Relaxed surfaces of In4BaSe7 (Pc)

Miller indices refer to the conventional cell with roughly a = 8.1 Å, b = 6.9 Å, c = 13.2 Å, beta = 101.5°. A slab's termination, or an adsorbate's site, needn't be the most stable one. Unless it was free, the lattice is the bulk crystal's, which may come from another functional.

A (001) slab (2 Ba, 8 In and 14 Se atoms), relaxed in r2SCAN+rVV10 with the first 12 atoms held:
24
Lattice="6.8614 0 0 0 8.1557 0 0 0 26.5285" pbc="T T F"
In 6.052 0.049 10.802
In 2.573 6.191 10.823
In 5.968 3.966 11.235
Se 1.669 0.35 11.378
Se 1.647 3.94 11.815
Se 4.675 1.887 11.998
Se 4.902 6.206 12.099
In 1.856 4.265 14.429
Se 1.197 6.708 14.789
Se 4.368 3.911 14.907
Se 0.794 2.049 15.208
Ba 3.965 0.623 15.275
In 4.994 5.942 8.149
Se 5.63 0.237 8.212
Se 2.465 5.56 8.277
Se 6.049 3.654 8.617
Ba 2.949 2.306 9.146
In 0.847 6.648 17.395
In 4.355 4.466 17.474
In 0.762 2.373 17.791
Se 5.19 6.867 17.795
Se 2.246 0.39 18.434
Se 5.189 2.304 18.544
Se 1.945 4.582 18.576

A (001) slab (2 Ba, 8 In and 14 Se atoms), relaxed in r2SCAN+rVV10 with the first 12 atoms held:
24
Lattice="6.8614 0 0 0 8.1557 0 0 0 26.5285" pbc="T T F"
In 6.052 0.049 10.802
In 2.573 6.191 10.823
In 5.968 3.966 11.235
Se 1.669 0.35 11.378
Se 1.647 3.94 11.815
Se 4.675 1.887 11.998
Se 4.902 6.206 12.099
In 1.856 4.265 14.429
Se 1.197 6.708 14.789
Se 4.368 3.911 14.907
Se 0.794 2.049 15.208
Ba 3.965 0.623 15.275
Se 5.65 0.245 8.209
In 5.003 5.947 8.171
Se 2.475 5.562 8.276
Se 6.042 3.644 8.608
Ba 2.945 2.31 9.149
In 0.835 6.633 17.401
In 4.349 4.452 17.481
In 0.756 2.357 17.799
Se 5.179 6.851 17.804
Se 2.239 0.368 18.426
Se 5.166 2.251 18.478
Se 1.936 4.564 18.577

A (001) slab (2 Ba, 8 In and 14 Se atoms), relaxed in r2SCAN+rVV10 with the first 5 atoms held:
24
Lattice="6.8614 0 0 0 8.1557 0 0 0 28.4983" pbc="T T F"
In 1.856 4.265 14.069
Se 1.197 6.708 14.429
Se 4.368 3.911 14.547
Se 0.794 2.049 14.847
Ba 3.965 0.623 14.915
Se 1.908 4.885 7.796
Se 5.676 0.342 7.881
Se 6.678 2.61 8.098
Ba 3.027 2.014 8.797
In 2.59 5.773 10.004
In 6.2 7.813 10.313
In 6.301 3.417 10.587
Se 1.81 8.009 10.971
Se 5.014 5.639 11.152
Se 1.836 3.685 11.519
Se 4.937 1.514 11.669
In 4.461 4.498 17.008
In 1.038 6.717 16.984
In 0.909 2.395 17.389
Se 5.395 6.839 17.659
Se 2.407 0.443 18.094
Se 2.099 4.623 18.237
Se 5.492 2.714 18.581
In 6.348 5.152 20.055

A (100) slab (4 Ba, 16 In and 28 Se atoms), relaxed in r2SCAN+rVV10 with the first 18 atoms held:
48
Lattice="6.8614 0 0 0 13.4291 0 0 0 30.4857" pbc="T T F"
In 4.289 6.206 12.275
In 2.573 12.92 12.275
Se 1.959 4.968 12.588
Se 4.902 11.682 12.588
Se 5.664 2.469 13.704
Se 1.197 9.184 13.704
In 0.809 6.695 14.228
In 6.052 13.41 14.228
Se 5.193 6.206 14.655
Se 1.669 12.92 14.655
Ba 2.896 2.48 15.831
Ba 3.965 9.195 15.831
Se 2.186 5.961 16.295
Se 4.675 12.676 16.295
Se 6.067 2.878 17.201
Se 0.794 9.593 17.201
In 5.968 0.474 18.138
In 0.893 7.189 18.138
Se 2.308 4.065 8.123
Se 4.553 10.78 8.123
Ba 2.518 0.823 8.427
Ba 4.343 7.537 8.427
Se 5.867 0.95 9.23
Se 0.994 7.664 9.23
In 1.127 5.147 10.048
In 5.734 11.861 10.048
Se 5.363 4.787 10.304
Se 1.498 11.501 10.304
In 5.019 2.328 11.241
In 1.843 9.042 11.241
Se 2.452 1.858 11.342
Se 4.41 8.573 11.342
Se 5.181 6.666 18.259
Se 1.68 13.381 18.259
Se 2.504 3.567 18.971
Se 4.357 10.281 18.971
In 4.993 4.207 19.152
In 1.868 10.921 19.152
In 2.724 1.373 20.263
In 4.137 8.087 20.263
Se 5.031 0.136 20.562
Se 1.831 6.85 20.562
Se 5.773 4.391 21.587
Se 1.089 11.106 21.587
In 6.483 2.03 21.667
In 0.378 8.744 21.667
Se 1.744 1.126 22.606
Se 5.118 7.84 22.606
